Relaxed surfaces of BeSiP2 (I-42d)

Miller indices refer to the conventional cell with roughly a = 5.1 Å, c = 10.1 Å. A slab's termination, or an adsorbate's site, needn't be the most stable one. Unless it was free, the lattice is the bulk crystal's, which may come from another functional.

A (001) slab with Be2P4 beyond the crystal's formula (Be6P12Si4), relaxed in r2SCAN+rVV10:
22
Lattice="5.1076 0 0 0 5.1076 0 0 0 28.9935" pbc="T T F"
P 2.928 2.06 8.143
Be 4.455 0.542 8.651
P 1.288 1.203 9.381
P 3.882 3.674 9.411
Be 0.051 2.475 10.682
Si 2.468 4.895 10.679
P 3.836 1.163 11.874
P 1.281 3.579 12.031
Be 2.589 2.352 13.224
Si 5.085 4.955 13.223
P 1.348 1.103 14.494
P 3.759 3.657 14.499
Si 0.022 2.402 15.77
Be 2.518 4.906 15.77
P 3.827 1.025 16.963
P 1.271 3.717 17.119
Si 2.64 2.341 18.314
Be 5.057 5.029 18.312
P 1.225 1.121 19.583
P 3.82 3.757 19.613
Be 0.652 3.096 20.343
P 2.18 4.614 20.851

A (001) slab with P4Si2 beyond the crystal's formula (Be10P24Si12), relaxed in r2SCAN+rVV10:
46
Lattice="5.1076 0 0 0 10.2153 0 0 0 28.9935" pbc="T T F"
P 1.723 0.758 6.899
P 3.384 9.457 6.899
Be 0 0 8.107
Si 2.315 2.109 8.491
Si 2.792 8.106 8.491
P 1.246 3.871 9.241
P 3.862 6.345 9.241
P 3.999 1.189 9.498
P 1.109 9.026 9.498
Be 2.554 5.108 10.545
Be 2.554 0 10.722
Si 0.074 2.635 10.704
Si 5.034 7.58 10.704
P 3.757 3.874 11.917
P 1.351 6.342 11.917
P 1.364 1.297 11.983
P 3.744 8.918 11.983
Si 0 0 13.236
Be 2.575 2.575 13.221
Si 0 5.108 13.218
Be 2.532 7.641 13.221
P 3.831 1.362 14.497
P 1.277 3.76 14.497
P 3.831 6.456 14.497
P 1.277 8.853 14.497
Si 2.554 0 15.758
Be 5.086 2.575 15.772
Si 2.554 5.108 15.775
Be 0.021 7.641 15.772
P 1.19 1.297 17.011
P 3.918 8.918 17.011
P 3.905 3.874 17.077
P 1.203 6.342 17.077
Be 0 0 18.272
Si 2.48 2.635 18.29
Si 2.628 7.58 18.29
Be 0 5.108 18.449
P 3.663 1.189 19.496
P 1.445 9.026 19.496
P 1.308 3.871 19.753
P 3.8 6.345 19.753
Si 0.239 2.109 20.503
Si 4.869 8.106 20.503
Be 2.554 0 20.886
P 0.831 0.758 22.094
P 4.277 9.457 22.094

A (001) slab with P4Si2 beyond the crystal's formula (Be4P12Si6), relaxed in r2SCAN+rVV10:
22
Lattice="5.1076 0 0 0 5.1076 0 0 0 28.9935" pbc="T T F"
Si 2.998 2.221 7.914
P 4.758 0.462 8.153
P 1.284 1.463 9.409
P 3.888 3.912 9.403
Si 2.515 0.062 10.677
Be 0.07 2.727 10.692
P 3.827 1.47 11.886
P 1.295 3.866 12.021
Si 5.087 0.139 13.216
Be 2.58 2.639 13.237
P 1.343 1.389 14.5
P 3.764 3.942 14.494
Be 2.527 0.085 15.756
Si 0.021 2.692 15.777
P 3.813 1.313 16.972
P 1.281 4.024 17.107
Be 5.037 0.173 18.302
Si 2.592 2.616 18.316
P 1.219 1.358 19.59
P 3.824 4.017 19.585
P 0.35 3.016 20.841
Si 2.11 4.775 21.079

A (001) slab with P10Si2 beyond the crystal's formula (Be8P26Si10, net moment 0.5 μB), relaxed in r2SCAN+rVV10:
44
Lattice="5.1076 0 0 0 10.2153 0 0 0 28.9935" pbc="T T F"
P 4.205 9.385 6.894
P 0.219 1.044 7.5
P 0.076 7.696 7.996
Si 2.311 10.198 8.202
P 3.899 1.238 9.33
P 1.933 4.393 9.297
P 1.292 8.724 9.525
P 3.502 6.042 9.553
Be 2.767 2.78 10.545
Si 0.198 5.118 10.63
Si 0.033 10.156 10.742
Be 2.611 7.548 10.774
P 1.503 1.329 11.801
P 3.974 3.831 11.947
P 1.386 6.387 12.043
P 3.79 8.9 11.992
Be 2.633 0.044 13.194
Si 0.183 2.548 13.203
Be 2.674 5.083 13.208
Si 0.05 7.653 13.281
P 3.983 1.217 14.47
P 1.429 3.891 14.523
P 3.894 6.275 14.523
P 1.34 9.048 14.471
Si 2.604 7.67 15.713
Be 0.12 0.025 15.786
Si 2.737 2.56 15.791
Be 0.079 5.064 15.799
P 1.42 1.276 17.046
P 1.236 6.422 17.002
P 3.94 8.936 16.951
P 4.057 3.779 17.192
Be 0.057 7.775 18.22
Si 2.587 5.167 18.252
Be 0.213 2.327 18.448
Si 2.752 10.205 18.363
P 0.948 9.281 19.44
P 3.846 6.599 19.468
P 4.487 0.714 19.696
P 1.346 3.869 19.663
Si 4.865 5.125 20.792
P 2.629 7.627 20.997
P 2.773 4.063 21.493
P 1.651 5.938 22.1

A (001) slab with Be2Si2 beyond the crystal's formula (Be12P20Si12), relaxed in r2SCAN+rVV10:
44
Lattice="7.2233 0 0 0 7.2233 0 0 0 26.4479" pbc="T T F"
Si 3.564 0.722 6.931
Si 7.174 4.348 6.976
Be 3.558 2.955 7.298
Be 7.172 6.585 7.308
P 1.766 0.03 8.12
P 1.737 3.567 8.127
P 5.367 3.633 8.124
P 5.341 7.184 8.117
Be 1.768 1.799 9.407
Si 5.477 1.786 9.41
Si 1.875 5.408 9.406
Be 5.382 5.418 9.399
P 3.576 1.757 10.646
P 7.193 5.377 10.633
P 0.068 1.855 10.721
P 3.687 5.471 10.726
Be 0.012 3.635 11.937
Be 3.624 0.02 11.965
Si 3.627 3.593 11.955
Si 0.014 7.205 11.953
P 5.389 0.044 13.233
P 5.494 3.556 13.216
P 1.76 3.657 13.214
P 1.864 7.167 13.233
Si 1.82 1.81 14.496
Be 5.457 1.807 14.489
Be 1.804 5.406 14.49
Si 5.416 5.403 14.497
P 3.693 1.865 15.733
P 3.554 5.343 15.745
P 7.2 1.752 15.799
P 0.047 5.461 15.789
Si 3.62 7.219 17.004
Si 0.014 3.609 17.07
Be 3.622 3.6 17.07
Be 0.012 7.216 17.069
P 1.772 7.215 18.325
P 5.472 7.219 18.324
P 1.821 3.607 18.399
P 5.428 3.619 18.399
Be 2.504 1.793 19.094
Be 4.719 5.425 19.099
Si 4.682 1.79 19.433
Si 2.542 5.431 19.474

A (001) slab with Be2Si2 beyond the crystal's formula (Be12P20Si12), relaxed in r2SCAN+rVV10:
44
Lattice="7.2233 0 0 0 7.2233 0 0 0 26.4479" pbc="T T F"
Si 3.573 0.712 6.939
Si 7.185 4.318 6.937
Be 3.567 2.945 7.307
Be 7.177 6.552 7.309
P 1.771 0.019 8.117
P 1.746 3.567 8.121
P 5.381 3.632 8.124
P 5.354 7.177 8.12
Be 1.78 1.797 9.399
Si 5.49 1.785 9.408
Si 1.883 5.4 9.405
Be 5.388 5.411 9.4
P 3.587 1.754 10.645
P 7.201 5.369 10.632
P 0.081 1.849 10.721
P 3.693 5.471 10.729
Be 0.024 3.632 11.936
Be 3.634 0.02 11.966
Si 3.636 3.591 11.954
Si 0.025 7.195 11.95
P 5.4 0.04 13.232
P 5.504 3.554 13.215
P 1.77 3.657 13.216
P 1.874 7.163 13.236
Si 1.822 1.807 14.493
Be 5.473 1.804 14.484
Be 1.82 5.401 14.499
Si 5.431 5.399 14.499
P 3.705 1.845 15.713
P 7.205 1.762 15.807
P 3.573 5.321 15.765
P 0.059 5.47 15.788
Si 3.6 7.215 16.999
Be 0.027 0 17.072
Si 0.041 3.626 17.077
Be 3.615 3.554 17.067
P 1.778 7.204 18.334
P 5.475 7.211 18.322
P 1.846 3.664 18.397
P 5.448 3.678 18.413
Be 2.411 1.819 19.078
Be 4.607 5.456 19.129
Si 4.595 1.827 19.241
Si 2.434 5.461 19.66

A (001) slab with Be2Si2 beyond the crystal's formula (Be12P20Si12, net moment 4 μB), relaxed in r2SCAN+rVV10:
44
Lattice="7.2233 0 0 0 7.2233 0 0 0 26.4479" pbc="T T F"
Si 3.561 0.67 6.915
Si 7.173 4.281 6.925
Be 3.557 2.901 7.294
Be 7.168 6.513 7.301
P 1.743 0.036 8.122
P 1.746 3.571 8.112
P 5.349 3.647 8.125
P 5.352 7.182 8.108
Be 1.762 1.799 9.404
Si 5.485 1.796 9.402
Si 1.881 5.411 9.403
Be 5.369 5.413 9.403
P 3.581 1.761 10.645
P 7.194 5.378 10.632
P 0.069 1.868 10.719
P 3.683 5.484 10.732
Be 0.01 3.641 11.942
Si 0.014 7.212 11.946
Be 3.623 0.029 11.971
Si 3.625 3.601 11.954
P 5.393 0.052 13.232
P 5.492 3.564 13.219
P 1.759 3.663 13.217
P 1.858 7.175 13.233
Si 1.808 1.815 14.5
Be 5.462 1.815 14.495
Be 1.795 5.413 14.495
Si 5.428 5.413 14.5
P 3.689 1.868 15.728
P 3.556 5.358 15.737
P 7.197 1.762 15.811
P 0.049 5.463 15.803
Si 3.624 0.004 16.984
Be 3.624 3.611 17.019
Be 0.012 -0.001 17.08
Si 0.011 3.614 17.1
P 1.788 0.004 18.316
P 5.458 7.222 18.317
P 1.866 3.622 18.361
P 5.38 3.605 18.363
Be 2.532 1.803 19.118
Be 4.715 5.424 19.119
Si 4.73 1.78 19.527
Si 2.517 5.446 19.526
